Relaxed structures: Ge/Si0.6875Ge0.3125 on Si0.375Ge0.625(001)

Each layer is strained to the substrate's lattice, and an alloy is one quasirandom cell.

Bulk Si0.6875Ge0.3125, strained in its (001) plane (10 Ge and 22 Si atoms), relaxed in r2SCAN+rVV10:
32
Lattice="7.8743 0 0 0 7.8743 0 0 0 10.8726" pbc="T T T"
Si 0.027 3.937 0.637
Si 3.908 3.941 0.642
Si 0.004 0 0.669
Ge 3.933 7.87 0.676
Si 5.938 0.003 2.009
Ge 5.905 3.932 1.985
Si 1.967 3.958 2.006
Si 1.935 7.853 2.029
Ge 5.91 1.941 3.41
Ge 1.963 1.968 3.387
Si 1.939 5.906 3.365
Ge 5.937 5.93 3.386
Ge 3.908 5.943 4.75
Si 3.932 1.932 4.771
Si 0.005 1.985 4.777
Si 0.029 5.889 4.757
Si 0.005 3.94 6.091
Ge 3.934 3.914 6.109
Ge 0.009 7.872 6.139
Si 3.93 0.022 6.159
Si 1.99 0.005 7.513
Si 5.886 0.001 7.507
Ge 1.936 3.934 7.506
Ge 5.939 3.938 7.5
Si 1.962 1.944 8.86
Si 5.912 1.949 8.865
Si 1.966 5.931 8.854
Si 5.908 5.928 8.858
Si 0.008 1.955 10.198
Si 3.929 1.986 10.18
Si 0.003 5.92 10.192
Si 3.934 5.888 10.173

A superlattice of the two layers (64 Ge and 32 Si atoms), relaxed in r2SCAN:
96
Lattice="7.8743 0 0 0 7.8743 0 0 0 33.4464" pbc="T T T"
Ge 3.927 0.023 0.717
Ge 0.006 3.941 0.698
Ge 3.933 3.917 0.708
Ge 0.011 7.871 0.693
Ge 1.963 0.005 2.148
Ge 5.913 -0.001 2.129
Ge 1.968 3.934 2.141
Ge 5.908 3.939 2.131
Ge 1.966 1.971 3.573
Ge 5.91 1.969 3.56
Ge 1.969 5.905 3.566
Ge 5.906 5.907 3.562
Ge 3.94 1.97 4.992
Ge 7.873 1.969 4.998
Ge 0 5.907 4.994
Ge 3.938 5.906 4.993
Ge 3.938 0 6.421
Ge 7.873 0 6.424
Ge 3.939 3.938 6.422
Ge 7.873 3.939 6.423
Ge 1.97 0 7.851
Ge 5.905 0 7.852
Ge 1.969 3.938 7.851
Ge 5.905 3.938 7.852
Ge 1.969 1.969 9.28
Ge 5.905 1.969 9.279
Ge 1.969 5.906 9.281
Ge 5.905 5.906 9.28
Ge 3.938 1.969 10.709
Ge 7.873 1.968 10.707
Ge 3.939 5.906 10.71
Ge 7.873 5.907 10.708
Ge 3.939 0 12.139
Ge 7.872 0.001 12.137
Ge 3.938 3.937 12.138
Ge 7.874 3.937 12.133
Ge 1.968 0 13.56
Ge 5.906 0.001 13.573
Ge 1.965 3.937 13.561
Ge 5.908 3.936 13.565
Ge 1.965 1.967 14.984
Ge 5.908 1.973 15.003
Ge 1.963 5.907 14.986
Ge 5.91 5.901 14.996
Ge 0.01 1.968 16.433
Ge 3.926 1.988 16.421
Ge 0.004 5.905 16.434
Ge 3.932 5.885 16.413
Si 0.005 0.001 17.811
Si 0.029 3.935 17.804
Si 3.906 3.941 17.805
Ge 3.931 7.869 17.834
Ge 5.904 3.931 19.138
Si 5.943 0.003 19.153
Si 1.967 3.957 19.161
Si 1.93 7.853 19.175
Ge 1.962 1.966 20.535
Si 1.937 5.907 20.512
Ge 5.938 5.932 20.533
Ge 5.911 1.939 20.559
Si 3.932 1.93 21.917
Si 0.005 1.983 21.924
Si 0.029 5.89 21.903
Ge 3.907 5.945 21.895
Si 0.005 3.94 23.234
Si 3.93 0.021 23.305
Ge 3.934 3.914 23.251
Ge 0.009 7.871 23.285
Ge 1.936 3.933 24.648
Ge 5.939 3.937 24.642
Si 1.991 0.004 24.655
Si 5.885 0.001 24.65
Si 1.962 1.942 26.001
Si 5.912 1.947 26.005
Si 1.966 5.931 25.994
Si 5.908 5.928 25.998
Si 0.007 1.952 27.336
Si 3.929 1.985 27.317
Si 0.003 5.922 27.329
Si 3.933 5.888 27.311
Si 0.028 3.937 28.638
Si 3.908 3.941 28.649
Si 0.004 0 28.682
Ge 3.933 7.87 28.686
Si 5.936 0.004 30.021
Ge 5.909 3.931 29.985
Si 1.963 3.957 30.005
Si 1.937 7.854 30.041
Ge 5.911 1.947 31.417
Ge 1.963 1.974 31.392
Si 1.936 5.899 31.368
Ge 5.94 5.924 31.39
Ge 3.906 5.911 32.747
Si 0.006 1.973 32.782
Si 3.931 1.966 32.772
Si 0.031 5.901 32.76
